Relaxed surfaces of In13Cd2Pt8LiCs (P4/nmm)

Miller indices refer to the conventional cell with roughly a = 4.5 Å, c = 53.0 Å. A slab's termination, or an adsorbate's site, needn't be the most stable one. Unless it was free, the lattice is the bulk crystal's, which may come from another functional.

A (001) slab (4 Cd, 2 Cs, 26 In, 2 Li and 16 Pt atoms), relaxed in r2SCAN+rVV10:
50
Lattice="4.5409 0 0 0 4.5409 0 0 0 67.069" pbc="T T F"
Cs 2.27 0 8.086
Pt 0 2.27 9.896
In 0 0 11.303
In 2.27 2.27 11.303
Pt 2.27 0 12.863
In 0 0 14.46
In 2.27 2.27 14.46
Pt 0 2.27 16.045
In 0 0 17.633
In 2.27 2.27 17.633
Pt 2.27 0 19.216
In 0 0 20.797
In 2.27 2.27 20.797
Pt 0 2.27 22.401
In 0 0 23.93
In 2.27 2.27 23.93
Pt 2.27 0 25.508
Li 0 2.27 25.67
Cd 0 0 27.263
Cd 2.27 2.27 27.263
Pt 0 2.27 28.85
In 0 0 30.369
In 2.27 2.27 30.369
Pt 2.27 0 31.961
In 0 0 33.534
In 2.27 2.27 33.534
Pt 0 2.27 35.108
In 0 0 36.7
In 2.27 2.27 36.7
Pt 2.27 0 38.219
Cd 0 0 39.806
Cd 2.27 2.27 39.806
Li 2.27 0 41.398
Pt 0 2.27 41.561
In 0 0 43.139
In 2.27 2.27 43.139
Pt 2.27 0 44.668
In 0 0 46.272
In 2.27 2.27 46.272
Pt 0 2.27 47.853
In 0 0 49.436
In 2.27 2.27 49.436
Pt 2.27 0 51.024
In 0 0 52.609
In 2.27 2.27 52.609
Pt 0 2.27 54.206
In 0 0 55.766
In 2.27 2.27 55.766
Pt 2.27 0 57.173
Cs 0 2.27 58.983

A (001) slab with Cd2Cs2 beyond the crystal's formula (10 Cd, 6 Cs, 52 In, 4 Li and 32 Pt atoms), relaxed in r2SCAN+rVV10:
104
Lattice="6.4218 0 0 0 6.4218 0 0 0 71.8309" pbc="T T F"
Cs 1.605 1.605 7.01
Cd 4.816 4.816 8.018
Cs 4.816 1.605 10.465
Cs 1.605 4.816 10.465
Pt 4.816 4.816 12.248
Pt 1.605 1.605 12.261
In 3.213 3.213 13.666
In 6.419 3.213 13.666
In 3.213 6.419 13.666
In 6.419 6.419 13.666
Pt 4.816 1.605 15.236
Pt 1.605 4.816 15.237
In 0 0 16.826
In 3.211 0 16.826
In 0 3.211 16.826
In 3.211 3.211 16.826
Pt 1.605 1.605 18.409
Pt 4.816 4.816 18.412
In 0 0 19.99
In 3.211 0 19.99
In 0 3.211 19.99
In 3.211 3.211 19.99
Pt 4.816 1.605 21.573
Pt 1.605 4.816 21.573
In 0 0 23.155
In 3.211 0 23.155
In 0 3.211 23.155
In 3.211 3.211 23.155
Pt 1.605 1.605 24.763
Pt 4.816 4.816 24.763
In 0 0 26.293
In 3.211 0 26.293
In 0 3.211 26.293
In 3.211 3.211 26.293
Pt 4.816 1.605 27.878
Pt 1.605 4.816 27.878
Li 1.605 1.605 28.041
Li 4.816 4.816 28.042
Cd 0 0 29.638
Cd 3.211 0 29.638
Cd 0 3.211 29.638
Cd 3.211 3.211 29.638
Pt 1.605 1.605 31.228
Pt 4.816 4.816 31.228
In 0 0 32.75
In 3.211 0 32.75
In 0 3.211 32.75
In 3.211 3.211 32.75
Pt 4.816 1.605 34.339
Pt 1.605 4.816 34.339
In 0 0 35.915
In 3.211 0 35.915
In 0 3.211 35.915
In 3.211 3.211 35.915
Pt 1.605 1.605 37.492
Pt 4.816 4.816 37.492
In 0 0 39.081
In 3.211 0 39.081
In 0 3.211 39.081
In 3.211 3.211 39.081
Pt 4.816 1.605 40.603
Pt 1.605 4.816 40.603
Cd 0 0 42.193
Cd 3.211 0 42.193
Cd 0 3.211 42.193
Cd 3.211 3.211 42.193
Li 4.816 1.605 43.789
Li 1.605 4.816 43.79
Pt 1.605 1.605 43.953
Pt 4.816 4.816 43.953
In 0 0 45.538
In 3.211 0 45.538
In 0 3.211 45.538
In 3.211 3.211 45.538
Pt 4.816 1.605 47.068
Pt 1.605 4.816 47.067
In 0 0 48.676
In 3.211 0 48.676
In 0 3.211 48.676
In 3.211 3.211 48.676
Pt 1.605 1.605 50.258
Pt 4.816 4.816 50.258
In 0 0 51.841
In 3.211 0 51.841
In 0 3.211 51.841
In 3.211 3.211 51.841
Pt 4.816 1.605 53.419
Pt 1.605 4.816 53.422
In 0 0 55.005
In 3.211 0 55.005
In 0 3.211 55.005
In 3.211 3.211 55.005
Pt 1.605 1.605 56.594
Pt 4.816 4.816 56.594
In 3.213 0.002 58.165
In 6.419 0.002 58.165
In 3.213 3.208 58.165
In 6.419 3.208 58.165
Pt 4.816 1.605 59.583
Pt 1.605 4.816 59.57
Cs 1.605 1.605 61.366
Cs 4.816 4.816 61.366
Cd 4.816 1.605 63.813
Cs 1.605 4.816 64.821

A (001) slab with Cd6CsIn7LiPt6 beyond the crystal's formula (12 Cd, 4 Cs, 46 In, 4 Li and 30 Pt atoms), relaxed in r2SCAN+rVV10:
96
Lattice="4.5409 0 0 0 4.5409 0 0 0 116.1929" pbc="T T F"
Cd 0 0 8.234
Cd 2.27 2.27 8.234
Pt 2.27 0 9.695
Cd 0 0 11.295
Cd 2.27 2.27 11.295
Li 2.27 0 12.856
Pt 0 2.27 13.062
In 0 0 14.629
In 2.27 2.27 14.629
Pt 2.27 0 16.166
In 0 0 17.765
In 2.27 2.27 17.765
Pt 0 2.27 19.346
In 0 0 20.934
In 2.27 2.27 20.934
Pt 2.27 0 22.522
In 0 0 24.11
In 2.27 2.27 24.11
Pt 0 2.27 25.71
In 0 0 27.263
In 2.27 2.27 27.263
Pt 2.27 0 28.687
Cs 0 2.27 30.388
Cs 2.27 0 32.758
Pt 0 2.27 34.46
In 0 0 35.883
In 2.27 2.27 35.883
Pt 2.27 0 37.437
In 0 0 39.033
In 2.27 2.27 39.033
Pt 0 2.27 40.616
In 0 0 42.203
In 2.27 2.27 42.203
Pt 2.27 0 43.784
In 0 0 45.363
In 2.27 2.27 45.363
Pt 0 2.27 46.967
In 0 0 48.494
In 2.27 2.27 48.494
Pt 2.27 0 50.073
Li 0 2.27 50.233
Cd 0 0 51.827
Cd 2.27 2.27 51.827
Pt 0 2.27 53.414
In 0 0 54.933
In 2.27 2.27 54.933
Pt 2.27 0 56.524
In 0 0 58.096
In 2.27 2.27 58.096
Pt 0 2.27 59.668
In 0 0 61.26
In 2.27 2.27 61.26
Pt 2.27 0 62.779
Cd 0 0 64.366
Cd 2.27 2.27 64.366
Li 2.27 0 65.96
Pt 0 2.27 66.12
In 0 0 67.699
In 2.27 2.27 67.699
Pt 2.27 0 69.226
In 0 0 70.829
In 2.27 2.27 70.829
Pt 0 2.27 72.409
In 0 0 73.99
In 2.27 2.27 73.99
Pt 2.27 0 75.577
In 0 0 77.16
In 2.27 2.27 77.16
Pt 0 2.27 78.755
In 0 0 80.31
In 2.27 2.27 80.31
Pt 2.27 0 81.733
Cs 0 2.27 83.435
Cs 2.27 0 85.805
Pt 0 2.27 87.506
In 0 0 88.93
In 2.27 2.27 88.93
Pt 2.27 0 90.483
In 0 0 92.083
In 2.27 2.27 92.083
Pt 0 2.27 93.671
In 0 0 95.258
In 2.27 2.27 95.258
Pt 2.27 0 96.847
In 0 0 98.428
In 2.27 2.27 98.428
Pt 0 2.27 100.027
In 0 0 101.564
In 2.27 2.27 101.564
Pt 2.27 0 103.131
Li 0 2.27 103.337
Cd 0 0 104.898
Cd 2.27 2.27 104.898
Pt 0 2.27 106.498
Cd 0 0 107.959
Cd 2.27 2.27 107.959
